Relaxed point defects in Cs6PtGa4S10 (P-1)

Each is one defect in a periodic cell, named by the atoms that it adds and removes. Nearby atoms may have rearranged, and its site needn't be the most stable one. Unless it was free, the lattice is the bulk crystal's, which may come from another functional.

One S vacancy (Cs18Ga12Pt3S29, charge +2), relaxed in r2SCAN:
62
Lattice="0.3296 6.9983 -10.3172 9.0077 8.8817 0.0031 4.2361 -10.7556 -10.3111" pbc="T T T"
Cs 7.452 0.015 -19.454
S 5.474 -2.906 -18.576
Cs 10.366 4.329 -18.592
Ga 10.255 0.724 -16.555
S 11.454 7.238 -16.547
Ga 2.891 0.601 -16.426
S 8.273 1.989 -16.428
Cs 4.392 -4.595 -15.577
Cs 5.759 4.284 -15.556
Cs 6.232 -1.044 -15.444
S 3.879 1.353 -14.505
S 11.14 1.552 -14.52
S 8.02 -4.053 -14.358
Ga 9.066 2.214 -14.41
S 6.32 -6.547 -12.648
S 7.868 2.488 -12.594
Cs 10.965 7.86 -12.578
S 9.712 11.277 -12.577
S 6.918 6.34 -12.507
Ga 6.722 -4.256 -12.423
S 5.024 -2.776 -12.365
Cs 9.223 -1.261 -12.429
Ga 10.115 13.566 -12.381
Ga 8.183 4.659 -12.039
Cs 4.495 3.091 -11.513
Cs 12.238 3.136 -11.358
S 7.566 -3.643 -10.436
S 2.009 5.35 -10.439
S 9.431 5.383 -10.449
Pt 7.728 7.079 -10.358
Pt 4.249 -10.729 -10.303
Pt 5.927 -1.932 -10.327
S 4.271 -0.238 -10.21
S 11.588 -0.162 -10.161
S 5.996 8.655 -10.173
Cs 1.533 1.956 -9.056
Cs 8.912 1.89 -9.021
S 6.85 -1.066 -8.306
Ga 5.166 0.434 -8.269
S 8.512 7.845 -8.273
Ga 3.442 -8.445 -8.175
Ga 6.844 9.356 -8.211
Cs 2.637 -2.621 -8.066
S 5.602 2.724 -8.082
S 7.287 11.665 -8.071
Cs 4.327 6.224 -8.038
S 3.899 -6.176 -7.925
S 3.855 0.28 -6.34
Ga 4.302 2.501 -6.221
S 5.58 9.276 -6.243
S 2.396 3.752 -6.123
S 9.698 3.789 -6.085
Cs 7.622 0.971 -5.292
Cs 7.304 6.153 -5.152
Cs 9.359 9.762 -5.077
S 5.281 3.205 -4.269
Ga 3.387 4.465 -4.181
Ga 10.651 4.514 -4.131
S 2.059 -2.139 -4.02
Cs 3.281 0.783 -2.21
S 8.098 8.049 -2.004
Cs 6.084 4.977 -1.284

One S vacancy (Cs18Ga12Pt3S29, charge -2), loosely relaxed in r2SCAN:
62
Lattice="0.3296 6.9983 -10.3172 9.0077 8.8817 0.0031 4.2361 -10.7556 -10.3111" pbc="T T T"
Cs 7.25 0.35 -19.32
S 5.455 -2.89 -18.575
Cs 10.225 4.293 -18.22
S 11.422 7.245 -16.589
Ga 10.278 0.675 -16.464
S 8.386 1.918 -16.451
Cs 4.189 -4.62 -15.471
Cs 6.095 4.176 -15.297
Cs 6.432 -0.803 -15.237
S 3.8 1.298 -14.612
S 11.243 1.317 -14.522
S 7.992 -3.98 -14.362
S 9.829 4.731 -14.368
Ga 9.231 2.596 -14.307
S 7.819 1.777 -12.806
Cs 9.42 -1.192 -12.723
S 6.352 -6.48 -12.636
Cs 10.864 7.691 -12.598
S 9.74 11.289 -12.575
Ga 6.725 -4.192 -12.411
Ga 1.231 4.684 -12.431
S 4.956 -2.798 -12.287
S 6.815 5.987 -12.235
Cs 11.964 2.982 -11.705
Cs 4.892 3.02 -11.622
Ga 8.712 4.982 -11.286
S 7.639 -3.481 -10.487
S 2.125 5.367 -10.49
Pt 7.781 7.086 -10.392
Pt 5.877 -1.919 -10.281
Pt 0.381 6.984 -10.316
S 11.53 -0.326 -10.153
S 4.155 -0.288 -10.109
S 5.474 9.177 -10.085
Cs 8.758 1.733 -9.33
Cs 1.573 2.047 -9.116
Cs 2.253 -2.763 -8.398
S 8.564 8.043 -8.409
Ga 6.786 9.446 -8.355
Cs 4.515 6.379 -8.279
Ga 3.373 -8.48 -8.212
S 6.779 -1.087 -8.243
Ga 5.091 0.391 -8.18
S 3.596 -6.146 -8.141
S 5.578 2.682 -8.089
S 7.396 11.699 -7.977
S 5.669 9.189 -6.274
S 3.877 0.321 -6.205
Ga 11.442 2.477 -6.208
Ga 4.331 2.555 -6.195
S 9.533 3.731 -6.068
S 2.444 3.838 -6.144
Cs 7.325 6.256 -5.224
Cs 9.356 9.803 -5.249
Cs 7.617 0.662 -5.022
S 5.336 3.321 -4.282
Ga 3.398 4.541 -4.183
Ga 10.613 4.48 -4.177
S 2.107 -2.193 -4.106
Cs 3.519 0.777 -2.24
S 8.23 8.048 -2.07
Cs 6.106 5.1 -1.148

One S vacancy (Cs18Ga12Pt3S29, charge +1, atomic moments summing to 0.5 μB), relaxed in r2SCAN:
62
Lattice="0.3296 6.9983 -10.3172 9.0077 8.8817 0.0031 4.2361 -10.7556 -10.3111" pbc="T T T"
Pt 4.578 -3.739 -20.609
Cs 7.485 0.084 -19.391
S 5.492 -2.894 -18.578
Cs 10.331 4.32 -18.555
Ga 3.77 -1.456 -18.488
Ga 10.229 0.751 -16.46
S 11.453 7.231 -16.541
Ga 2.874 0.594 -16.423
S 8.34 2.072 -16.371
Cs 4.348 -4.603 -15.542
Cs 5.788 4.258 -15.544
Cs 6.284 -0.961 -15.413
S 3.846 1.344 -14.494
S 11.169 1.544 -14.491
S 8.019 -4.048 -14.363
Ga 9.209 2.691 -14.354
S 6.348 -6.538 -12.616
Cs 10.92 7.806 -12.574
S 9.687 11.277 -12.574
Cs 9.257 -1.153 -12.517
S 7.859 2.29 -12.549
S 6.898 6.188 -12.498
Ga 6.726 -4.237 -12.428
S 5.009 -2.778 -12.369
Ga 10.115 13.561 -12.381
Ga 8.342 4.51 -12.317
Cs 4.614 3.163 -11.516
Cs 12.185 3.105 -11.409
S 7.588 -3.586 -10.464
S 9.384 5.302 -10.532
S 2.021 5.351 -10.445
Pt 7.704 6.991 -10.39
Pt 5.912 -1.913 -10.339
S 4.234 -0.237 -10.212
S 6.007 8.632 -10.191
S 11.573 -0.187 -10.141
Cs 1.529 1.948 -9.078
Cs 8.874 1.948 -9.057
S 6.831 -1.047 -8.318
Ga 5.131 0.431 -8.269
S 8.492 7.79 -8.299
Ga 6.841 9.334 -8.209
Cs 2.614 -2.654 -8.1
S 5.578 2.718 -8.07
Cs 4.349 6.234 -8.048
S 7.274 11.629 -8.023
S 3.871 -6.179 -7.935
S 3.838 0.275 -6.326
Ga 4.29 2.496 -6.207
S 5.563 9.272 -6.243
S 2.397 3.767 -6.114
S 9.663 3.764 -6.075
Cs 7.612 0.889 -5.266
Cs 7.303 6.178 -5.137
Cs 9.332 9.809 -5.06
S 5.29 3.212 -4.267
Ga 3.39 4.47 -4.169
Ga 10.626 4.506 -4.129
S 2.037 -2.144 -4.029
Cs 3.344 0.757 -2.236
S 8.086 8.033 -1.986
Cs 6.075 4.99 -1.245

One S vacancy (Cs18Ga12Pt3S29, charge -1, atomic moments summing to 0.7 μB), loosely relaxed in r2SCAN:
62
Lattice="0.3296 6.9983 -10.3172 9.0077 8.8817 0.0031 4.2361 -10.7556 -10.3111" pbc="T T T"
Cs 7.455 0.16 -19.327
S 5.476 -2.92 -18.609
Cs 10.262 4.314 -18.337
S 11.467 7.243 -16.607
Ga 10.293 0.674 -16.467
S 8.404 1.938 -16.324
Cs 4.206 -4.55 -15.415
Cs 5.981 4.2 -15.398
Cs 6.366 -0.866 -15.268
S 3.82 1.322 -14.564
S 11.265 1.376 -14.529
S 8 -3.974 -14.327
Ga 9.308 2.659 -14.259
S 9.821 4.847 -14.085
S 6.341 -6.486 -12.615
Cs 9.341 -1.132 -12.575
S 9.676 11.27 -12.624
S 8.036 2.118 -12.517
S 6.572 5.975 -12.508
Cs 10.889 7.804 -12.484
Ga 10.157 13.551 -12.454
Ga 6.722 -4.198 -12.384
S 4.977 -2.777 -12.274
Ga 8.57 4.97 -11.777
Cs 11.999 3.018 -11.579
Cs 4.84 3.051 -11.579
Pt 7.551 7.022 -10.612
S 2.064 5.345 -10.527
S 7.624 -3.525 -10.443
Pt 5.899 -1.909 -10.264
Pt 0.353 6.982 -10.34
S 11.545 -0.274 -10.152
S 5.767 8.844 -10.242
S 4.186 -0.277 -10.109
Cs 8.799 1.796 -9.12
Cs 1.58 2.048 -9.126
S 8.572 7.892 -8.635
Ga 6.87 9.363 -8.372
Ga 3.437 -8.464 -8.218
Cs 2.465 -2.71 -8.179
S 6.789 -1.064 -8.222
Ga 5.1 0.422 -8.182
Cs 4.421 6.282 -8.231
S 3.805 -6.156 -8.052
S 5.541 2.714 -8.08
S 7.333 11.658 -8.046
S 5.689 9.176 -6.333
S 3.835 0.313 -6.235
Ga 4.285 2.547 -6.194
Ga 11.532 2.471 -6.189
S 9.611 3.712 -6.113
S 2.405 3.849 -6.127
Cs 7.315 6.208 -5.186
Cs 9.356 9.807 -5.177
Cs 7.602 0.74 -4.987
S 5.296 3.312 -4.287
Ga 3.373 4.548 -4.174
Ga 10.605 4.476 -4.188
S 2.021 -2.179 -4.136
Cs 3.375 0.771 -2.308
S 8.13 8.022 -2.056
Cs 6.073 5.045 -1.222

One Cs vacancy (Cs17Ga12Pt3S30, charge -1), relaxed in r2SCAN:
62
Lattice="0.3296 6.9983 -10.3172 9.0077 8.8817 0.0031 4.2361 -10.7556 -10.3111" pbc="T T T"
Cs 7.408 0.072 -19.129
S 5.375 -2.862 -18.757
Cs 10.395 4.332 -18.414
S 11.347 7.302 -16.769
Ga 10.281 0.685 -16.505
S 8.426 2.006 -16.451
Cs 4.552 -4.038 -15.456
Cs 5.961 4.196 -15.51
S 3.888 1.29 -14.647
S 11.283 1.436 -14.592
Ga 9.376 2.686 -14.497
Ga 11.009 11.443 -14.488
S 9.781 4.918 -14.318
S 8 -4.091 -14.214
Cs 8.999 -1.08 -12.75
S 8.057 2.425 -12.65
S 9.734 11.213 -12.607
Cs 11.026 7.773 -12.55
S 6.415 -6.604 -12.434
Ga 8.466 4.703 -12.41
Ga 10.109 13.512 -12.442
S 6.717 6.117 -12.32
Ga 6.747 -4.296 -12.246
S 4.984 -2.905 -12.119
Cs 4.731 3.075 -11.607
Cs 12.022 3.055 -11.638
S 1.967 5.33 -10.499
S 9.345 5.359 -10.457
S 7.655 -3.576 -10.326
S 11.46 -0.246 -10.32
Pt 7.638 6.998 -10.303
Pt 5.956 -1.929 -10.198
S 4.276 -0.245 -10.134
S 5.93 8.642 -10.134
Cs 1.587 2.002 -9.073
Cs 8.828 2.018 -9.126
Ga 12.337 0.475 -8.371
S 8.582 7.879 -8.305
S 3.703 -6.112 -8.191
S 6.895 -0.961 -8.233
Ga 5.152 0.463 -8.199
Ga 6.871 9.338 -8.217
Cs 2.634 -2.673 -8.079
S 7.331 11.616 -8.069
S 5.488 2.777 -8.05
Cs 4.23 6.281 -8.042
Ga 2.54 -6.383 -6.255
S 3.864 0.283 -6.263
S 5.625 9.204 -6.262
Ga 4.252 2.525 -6.151
S 9.636 3.778 -6.095
S 2.342 3.774 -5.987
Cs 7.276 6.144 -5.17
Cs 7.638 0.84 -5.143
Cs 9.328 9.735 -5.115
S 5.285 3.209 -4.226
S 2.088 -2.197 -4.046
Ga 3.362 4.443 -4.042
Cs 3.326 0.742 -2.216
S 8.032 7.938 -2.117
Cs 6.066 4.973 -1.192
Pt 8.932 8.868 -0.115

One Ga vacancy (Cs18Ga11Pt3S30, charge -3), loosely relaxed in r2SCAN:
62
Lattice="0.3296 6.9983 -10.3172 9.0077 8.8817 0.0031 4.2361 -10.7556 -10.3111" pbc="T T T"
Cs 7.393 0.054 -19.573
S 5.445 -2.897 -18.623
Cs 10.075 4.218 -18.108
S 8.198 1.585 -16.749
S 11.475 7.258 -16.608
Ga 10.192 0.715 -16.392
Cs 6.304 -1.059 -15.604
Cs 4.045 -4.64 -15.377
Cs 6.447 3.915 -15.267
S 11.454 1.267 -14.674
S 3.879 1.315 -14.578
S 8.024 -3.969 -14.367
Ga 11 11.466 -14.443
S 9.747 5.076 -14.245
Cs 9.282 -0.779 -12.802
S 6.263 -6.4 -12.638
S 9.714 11.257 -12.57
Cs 10.882 7.77 -12.476
Ga 6.728 -4.111 -12.425
Ga 8.505 4.583 -12.428
Ga 10.154 13.549 -12.407
S 5.014 -2.669 -12.334
S 7.948 2.406 -12.298
S 6.718 6.088 -12.261
Cs 11.708 3.004 -11.808
Cs 4.793 3.118 -11.533
S 7.678 -3.406 -10.526
S 2.07 5.362 -10.487
S 9.354 5.381 -10.417
Pt 5.936 -1.811 -10.316
Pt 7.651 7.008 -10.29
Pt 9.321 15.842 -10.317
S 5.943 8.677 -10.157
S 11.46 -0.351 -10.14
S 4.195 -0.206 -10.099
Cs 1.537 2.027 -9.097
Cs 8.833 2.04 -9.05
Ga 3.363 -8.468 -8.253
S 6.838 -0.974 -8.276
S 8.604 7.919 -8.304
Ga 5.135 0.476 -8.181
Ga 6.858 9.375 -8.205
S 3.738 -6.164 -8.123
Cs 4.37 6.287 -8.076
S 7.297 11.621 -8.082
Cs 2.684 -2.687 -8.022
S 5.54 2.778 -8.023
S 5.678 9.09 -6.259
Ga 2.545 -6.397 -6.197
S 3.904 0.316 -6.207
Ga 4.281 2.554 -6.149
S 2.39 3.83 -6.11
S 9.639 3.74 -6.034
Cs 9.35 9.722 -5.27
Cs 7.338 6.205 -5.132
Cs 7.598 0.754 -5.04
S 5.258 3.315 -4.217
Ga 3.337 4.571 -4.163
S 2.083 -2.185 -4.038
Cs 3.411 0.74 -2.31
S 8.085 7.966 -2.017
Cs 6.069 5.089 -1.142

One Pt vacancy (Cs18Ga12Pt2S30, charge -2), relaxed in r2SCAN:
62
Lattice="0.3296 6.9983 -10.3172 9.0077 8.8817 0.0031 4.2361 -10.7556 -10.3111" pbc="T T T"
Cs 7.462 0.161 -19.298
Cs 10.358 4.493 -18.428
S 5.671 -2.474 -17.986
Ga 10.297 0.686 -16.553
S 11.389 7.345 -16.578
S 8.42 1.994 -16.45
Cs 5.917 4.222 -15.485
Cs 4.302 -4.371 -15.424
Cs 6.479 -0.812 -15.12
S 11.329 1.428 -14.646
S 3.894 1.324 -14.547
Ga 9.412 2.66 -14.504
S 9.776 4.893 -14.361
Ga 10.988 11.479 -14.435
S 7.966 -4.093 -14.322
S 8.125 2.378 -12.649
Cs 10.985 7.799 -12.609
S 9.724 11.131 -12.606
S 6.314 -6.504 -12.468
Cs 9.591 -1.143 -12.511
Ga 8.475 4.682 -12.445
S 6.738 6.11 -12.396
Ga 10.071 13.529 -12.412
Ga 6.753 -4.211 -12.339
S 5.028 -2.767 -12.253
Cs 4.79 3.024 -11.597
Cs 12.009 3.103 -11.482
S 2.231 5.055 -10.604
S 9.346 5.375 -10.499
S 7.683 -3.485 -10.432
Pt 7.623 6.999 -10.37
Pt 5.947 -1.876 -10.258
S 5.889 8.609 -10.197
S 4.224 -0.253 -10.127
S 11.344 0.067 -10.025
Cs 1.562 2.021 -9.146
Cs 8.781 2.097 -9.031
S 8.542 7.89 -8.375
Ga 6.818 9.335 -8.29
Ga 3.5 -8.406 -8.215
S 6.833 -0.988 -8.231
Ga 5.096 0.441 -8.182
S 7.256 11.628 -8.161
Cs 3.982 6.267 -8.116
S 3.846 -6.008 -8.022
Cs 2.584 -2.676 -8.016
S 5.447 2.744 -7.979
S 3.796 0.231 -6.265
S 5.605 9.217 -6.307
Ga 2.583 -6.357 -6.193
Ga 4.159 2.465 -6.124
S 9.676 3.798 -6.081
S 2.242 3.696 -5.982
Cs 7.094 5.937 -5.504
Cs 9.269 9.495 -5.203
Cs 7.654 0.901 -5.142
S 5.151 3.131 -4.178
S 2.182 -2.223 -4.051
Ga 3.273 4.439 -4.076
S 7.901 7.6 -2.64
Cs 3.213 0.631 -2.201
Cs 6.109 4.964 -1.331

One interstitial Cs atom (Cs19Ga12Pt3S30, charge +1), loosely relaxed in r2SCAN:
64
Lattice="0.3296 6.9983 -10.3172 9.0077 8.8817 0.0031 4.2361 -10.7556 -10.3111" pbc="T T T"
Cs 7.468 -0.186 -19.425
S 5.463 -2.936 -18.584
Cs 10.454 4.359 -18.553
S 11.55 7.283 -16.576
Ga 10.158 0.697 -16.441
S 8.25 1.938 -16.254
Cs 4.311 -4.688 -15.58
Cs 6.248 -1.068 -15.407
Cs 5.891 4.366 -14.814
S 7.951 -4.191 -14.569
S 3.956 1.418 -14.601
S 11.225 1.468 -14.571
Ga 9.321 2.714 -14.378
Ga 11.028 11.511 -14.433
S 9.743 4.932 -14.296
Ga 6.783 -4.248 -12.563
Cs 9.327 -0.965 -12.639
Cs 11.045 7.807 -12.618
S 9.77 11.23 -12.569
S 6.4 -6.542 -12.544
S 5.041 -2.822 -12.459
S 8.098 2.497 -12.474
Ga 10.131 13.522 -12.355
Ga 8.529 4.785 -12.308
S 6.778 6.202 -12.199
Cs 12.067 3.157 -11.607
Cs 4.711 3.079 -11.405
S 7.821 -3.4 -10.761
Pt 6.131 -1.7 -10.669
S 2.032 5.302 -10.421
S 9.455 5.526 -10.413
Pt 0.356 6.978 -10.316
S 4.305 -0.243 -10.25
S 11.627 -0.189 -10.224
Pt 7.654 7.058 -10.192
S 5.866 8.595 -10.051
Cs 1.442 1.96 -9.078
Cs 9.019 2.281 -9.076
S 7.263 -0.635 -8.868
Ga 5.37 0.5 -8.408
Ga 3.43 -8.461 -8.237
S 3.78 -6.159 -8.11
S 8.457 7.936 -8.132
Ga 6.731 9.357 -8.128
Cs 5.859 -3.581 -8.027
S 5.593 2.786 -8.042
Cs 4.287 6.137 -7.973
S 7.115 11.651 -8.05
Cs 2.263 -2.458 -7.807
S 4.301 0.055 -6.386
Ga 2.59 -6.361 -6.173
Ga 4.388 2.328 -6.165
S 5.482 9.222 -6.173
S 2.37 3.396 -6.001
S 9.687 3.767 -6.025
Cs 7.753 0.85 -5.182
Cs 7.244 6.081 -5.11
Cs 9.177 9.672 -4.998
S 5.312 3.104 -4.215
Ga 3.377 4.317 -4.162
S 2.052 -2.125 -4.004
Cs 3.298 0.742 -2.208
S 8.067 7.945 -1.966
Cs 6.098 4.895 -1.252

One interstitial Ga atom (Cs18Ga13Pt3S30, charge +1), relaxed in r2SCAN:
64
Lattice="0.3296 6.9983 -10.3172 9.0077 8.8817 0.0031 4.2361 -10.7556 -10.3111" pbc="T T T"
Cs 7.5 -0.066 -19.381
S 5.469 -2.921 -18.595
Cs 10.532 4.335 -18.464
S 11.501 7.256 -16.611
Ga 2.921 0.598 -16.467
Ga 10.222 0.682 -16.514
S 8.347 1.997 -16.445
Cs 4.29 -4.598 -15.497
Cs 6.295 -0.973 -15.478
Cs 5.901 4.238 -15.183
S 11.24 1.422 -14.602
S 3.896 1.305 -14.514
Ga 9.331 2.677 -14.48
Ga 11.01 11.458 -14.424
S 8.027 -4.065 -14.348
S 9.767 4.891 -14.296
Cs 9.384 -1.048 -12.671
S 8.057 2.394 -12.608
S 9.738 11.233 -12.556
S 6.355 -6.49 -12.524
Cs 10.921 7.786 -12.506
Ga 6.741 -4.225 -12.443
S 5.057 -2.727 -12.372
Ga 8.477 4.684 -12.364
Ga 10.157 13.52 -12.375
S 6.753 6.131 -12.291
Cs 12.029 3.132 -11.556
Cs 4.741 3.156 -11.484
S 7.737 -3.43 -10.536
Pt 6.015 -1.744 -10.458
S 2.037 5.32 -10.436
S 9.355 5.361 -10.415
Pt 0.361 6.994 -10.331
Pt 7.639 6.992 -10.267
S 4.273 -0.2 -10.178
S 11.605 -0.194 -10.213
S 5.922 8.619 -10.137
Cs 1.519 2.004 -9.059
Cs 8.931 2.093 -9.079
Ga 6.115 -3.383 -8.477
S 7.019 -0.867 -8.458
Ga 3.444 -8.434 -8.239
Ga 5.173 0.478 -8.229
S 8.52 7.875 -8.239
Ga 6.815 9.328 -8.205
S 7.247 11.618 -8.08
S 3.857 -6.156 -8.033
S 5.582 2.74 -8.012
Cs 4.327 6.198 -8.032
Cs 2.457 -2.637 -7.906
S 3.981 0.208 -6.281
S 5.537 9.207 -6.253
Ga 4.319 2.464 -6.133
S 2.387 3.677 -6.016
S 9.684 3.733 -6.036
Cs 7.683 0.842 -5.098
Cs 7.314 6.131 -5.146
Cs 9.322 9.71 -5.107
S 5.293 3.196 -4.198
Ga 3.389 4.445 -4.108
S 2.085 -2.185 -4.017
Cs 3.315 0.741 -2.22
S 8.119 7.981 -2.012
Cs 6.141 4.925 -1.236

One interstitial Pt atom (Cs18Ga12Pt4S30, charge +2), loosely relaxed in r2SCAN:
64
Lattice="0.3296 6.9983 -10.3172 9.0077 8.8817 0.0031 4.2361 -10.7556 -10.3111" pbc="T T T"
Cs 7.42 -0.144 -19.528
S 5.465 -2.92 -18.598
Cs 10.895 4.325 -18.557
Ga 10.123 0.786 -16.734
S 8.22 2.216 -16.706
S 11.519 7.272 -16.651
Ga 2.921 0.613 -16.464
Cs 6.268 -0.937 -15.527
Cs 4.308 -4.558 -15.416
Cs 5.752 4.3 -15.187
S 11.06 1.516 -14.796
Ga 9.229 2.84 -14.628
S 3.87 1.305 -14.49
Ga 10.978 11.455 -14.425
S 9.739 5 -14.308
S 8.025 -4.035 -14.226
S 7.966 2.426 -12.78
Cs 9.373 -1.014 -12.687
S 6.272 -6.55 -12.602
S 9.736 11.233 -12.536
Ga 8.423 4.694 -12.407
Cs 10.947 7.802 -12.449
Ga 10.123 13.528 -12.397
Ga 6.756 -4.332 -12.332
S 6.688 6.115 -12.29
S 5.115 -2.812 -12.09
Cs 11.98 3.141 -11.571
Cs 4.723 3.093 -11.451
S 2.012 5.329 -10.456
S 7.805 -3.629 -10.363
S 9.295 5.322 -10.43
S 11.682 -0.112 -10.262
Pt 7.603 6.971 -10.288
S 5.921 8.612 -10.219
Pt 6.087 -2.005 -10.118
S 4.381 -0.401 -10.014
Cs 1.525 1.973 -9.053
Cs 8.916 2.042 -9.082
Ga 6.772 9.338 -8.28
Ga 3.484 -8.374 -8.249
S 8.462 7.859 -8.247
S 7.247 11.623 -8.212
Pt 7.178 -3.39 -8.088
S 7.01 -1.069 -8.132
Ga 5.139 0.365 -8.05
Cs 4.352 6.201 -8.097
S 3.905 -6.106 -7.997
S 5.62 2.612 -7.975
Cs 2.504 -2.71 -7.923
S 5.389 9.326 -6.39
S 3.834 0.24 -6.187
Ga 4.29 2.484 -6.124
S 2.413 3.782 -6.086
S 9.671 3.723 -6.044
Cs 7.311 6.15 -5.174
Cs 9.251 9.798 -5.129
Cs 7.683 0.9 -5.034
S 5.268 3.224 -4.204
Ga 3.374 4.483 -4.133
S 2.011 -2.182 -4.049
Cs 3.283 0.727 -2.294
S 8.117 8.033 -2.035
Cs 6.158 4.912 -1.305
Pt 0.067 0.048 -0.055

One interstitial Pt atom (Cs18Ga12Pt4S30, charge +1, atomic moments summing to 0.8 μB), relaxed in r2SCAN:
64
Lattice="0.3296 6.9983 -10.3172 9.0077 8.8817 0.0031 4.2361 -10.7556 -10.3111" pbc="T T T"
Cs 7.431 -0.07 -19.511
S 5.473 -2.907 -18.607
Cs 10.865 4.327 -18.576
Ga 10.125 0.775 -16.71
S 8.219 2.168 -16.666
S 11.517 7.265 -16.659
Ga 2.914 0.606 -16.466
Cs 6.282 -0.932 -15.527
Cs 4.303 -4.545 -15.401
Cs 5.777 4.291 -15.225
S 11.076 1.498 -14.769
Ga 9.229 2.815 -14.617
S 3.859 1.294 -14.488
Ga 10.972 11.451 -14.426
S 8.024 -4.028 -14.265
S 9.743 4.981 -14.293
S 7.972 2.412 -12.757
S 6.286 -6.524 -12.6
Cs 9.341 -1.041 -12.636
S 9.721 11.231 -12.543
Ga 8.42 4.683 -12.392
Cs 10.947 7.778 -12.419
Ga 10.128 13.525 -12.392
Ga 6.765 -4.282 -12.335
S 6.685 6.107 -12.291
S 5.093 -2.797 -12.145
Cs 11.986 3.171 -11.566
Cs 4.731 3.078 -11.455
S 2.022 5.317 -10.457
S 7.805 -3.588 -10.387
S 9.282 5.297 -10.412
S 11.685 -0.098 -10.274
Pt 7.597 6.967 -10.284
S 5.914 8.626 -10.213
Pt 6.053 -1.981 -10.149
S 4.333 -0.373 -10.023
Cs 1.542 1.96 -9.059
Cs 8.903 1.992 -9.084
Ga 3.482 -8.373 -8.264
Ga 6.783 9.336 -8.278
S 7.009 -1.044 -8.166
S 8.473 7.857 -8.249
S 7.259 11.621 -8.19
Ga 5.154 0.362 -8.078
Cs 4.349 6.209 -8.108
S 3.895 -6.103 -7.994
Pt 7.214 -3.403 -8.03
Cs 2.54 -2.706 -7.95
S 5.612 2.632 -7.981
S 5.418 9.304 -6.374
S 3.846 0.247 -6.19
Ga 4.292 2.486 -6.13
S 2.407 3.778 -6.086
S 9.664 3.716 -6.044
Cs 7.307 6.153 -5.179
Cs 7.671 0.866 -5.055
Cs 9.255 9.791 -5.137
S 5.269 3.23 -4.206
S 2.015 -2.189 -4.051
Ga 3.372 4.492 -4.135
Cs 3.281 0.732 -2.279
S 8.122 8.028 -2.038
Cs 6.129 4.937 -1.286
Pt 0.071 0.047 -0.058

S in place of one Cs atom (Cs17Ga12Pt3S31, charge -1), loosely relaxed in r2SCAN:
63
Lattice="0.3296 6.9983 -10.3172 9.0077 8.8817 0.0031 4.2361 -10.7556 -10.3111" pbc="T T T"
Cs 7.516 0.341 -19.167
S 5.041 -4.137 -18.475
Cs 10.368 4.376 -18.275
S 5.7 -2.241 -17.867
S 11.292 7.364 -16.764
Ga 10.288 0.714 -16.46
S 8.427 2.03 -16.361
Cs 5.983 4.259 -15.485
Cs 4.402 -4.059 -15.149
S 3.866 1.318 -14.663
S 11.313 1.468 -14.557
Ga 9.412 2.729 -14.439
S 9.795 4.967 -14.279
S 7.993 -4.032 -14.153
Cs 9.123 -1.038 -12.715
S 9.643 11.25 -12.744
S 8.114 2.465 -12.581
Cs 11.041 7.84 -12.501
Ga 8.483 4.755 -12.37
S 6.421 -6.526 -12.347
S 6.719 6.153 -12.304
Ga 6.762 -4.212 -12.182
S 4.963 -2.877 -11.972
Cs 12.016 3.045 -11.588
Cs 4.787 3.065 -11.602
S 2.066 5.144 -10.644
S 9.352 5.427 -10.424
Pt 9.289 15.544 -10.367
S 7.722 -3.433 -10.306
Pt 7.635 7.057 -10.295
S 11.744 -0.347 -10.165
Pt 5.982 -1.837 -10.123
S 4.282 -0.175 -10.057
S 5.924 8.704 -10.131
Cs 8.826 2.068 -9.107
Cs 1.569 2.036 -9.048
S 8.576 7.94 -8.303
Ga 3.411 -8.307 -8.244
S 3.657 -6.007 -8.208
S 6.931 -0.857 -8.172
Ga 6.852 9.384 -8.201
Ga 5.172 0.546 -8.13
Cs 2.637 -2.599 -8.048
S 5.497 2.856 -7.971
Cs 4.22 6.33 -8.04
S 7.299 11.667 -8.049
Ga 11.514 2.554 -6.266
S 3.888 0.338 -6.202
S 9.611 3.838 -6.17
S 5.641 9.236 -6.23
Ga 4.26 2.582 -6.07
S 2.343 3.8 -5.897
Cs 7.229 6.15 -5.223
Cs 9.354 9.761 -5.208
Cs 7.647 0.929 -5.078
Ga 10.663 4.475 -4.25
S 2.137 -2.183 -4.173
S 5.284 3.258 -4.135
Ga 3.362 4.499 -3.967
Ga 9.812 6.519 -2.287
S 8.176 8.063 -2.257
Cs 3.314 0.768 -2.221
Cs 6.124 5.101 -1.178

S in place of one Cs atom (Cs17Ga12Pt3S31, charge -3), loosely relaxed in r2SCAN:
63
Lattice="0.3296 6.9983 -10.3172 9.0077 8.8817 0.0031 4.2361 -10.7556 -10.3111" pbc="T T T"
S 5.348 -2.886 -19.01
Cs 7.429 0.028 -18.926
Cs 10.491 4.408 -18.568
S 11.462 7.344 -16.891
Ga 10.381 0.873 -16.504
S 8.536 2.206 -16.46
Ga 4.234 -0.05 -16.396
S 6.116 -1.066 -15.964
Cs 4.55 -3.992 -15.544
Cs 5.994 4.295 -15.44
S 3.907 1.458 -14.69
S 11.45 1.757 -14.688
Ga 9.475 2.889 -14.519
S 9.74 5.135 -14.314
S 8.013 -4.251 -14.128
Cs 8.049 -0.91 -13.178
Cs 11.248 7.84 -12.713
S 9.792 11.059 -12.667
S 8.201 2.564 -12.63
Ga 10.059 13.35 -12.489
S 6.333 -6.696 -12.368
Ga 8.5 4.849 -12.377
Ga 6.733 -4.404 -12.174
S 6.681 6.157 -12.204
S 5.004 -2.969 -12.063
Cs 4.698 3.086 -11.625
Cs 11.98 3.094 -11.576
S 11.442 -0.264 -10.526
S 1.863 5.192 -10.51
S 9.431 5.521 -10.46
S 7.643 -3.646 -10.273
Pt 5.973 -1.97 -10.155
Pt 7.635 7.046 -10.201
S 4.304 -0.276 -10.121
S 5.851 8.578 -9.919
Cs 1.587 1.909 -9.076
Cs 8.962 2.136 -8.984
Ga 12.337 0.488 -8.572
S 3.796 -6.146 -8.276
S 6.933 -0.953 -8.214
Ga 5.167 0.439 -8.183
S 8.61 7.928 -8.223
Ga 6.909 9.385 -8.1
S 7.348 11.67 -8.129
S 5.455 2.757 -8.001
Cs 2.582 -2.831 -7.885
Cs 3.96 6.478 -7.699
S 3.817 0.219 -6.299
S 9.327 3.953 -6.177
Ga 4.21 2.445 -6.116
S 5.795 9.38 -6.078
S 2.291 3.688 -5.945
Cs 7.799 1.048 -5.198
Cs 7.145 6.167 -5.171
Cs 9.256 9.71 -4.82
Ga 10.56 4.369 -4.428
S 5.187 3.039 -4.139
S 2.084 -2.246 -4.018
Ga 3.291 4.311 -3.972
S 7.914 7.701 -2.177
Cs 3.237 0.665 -1.99
Cs 6.076 4.84 -1.212
Pt 8.859 8.777 -0.265
